Relaxed crystal structures

Mn2Be3Si (P63/mmc), relaxed in PBE:
{"group": "P6_3/mmc", "cell": {"a": 4.262, "c": 7.232}, "sites": [["Mn", "4f", "1/3", "2/3", 0.062], ["Si", "2a", 0, 0, 0], ["Be", "6h", 0.8263, 0.6526, 0.25]]}
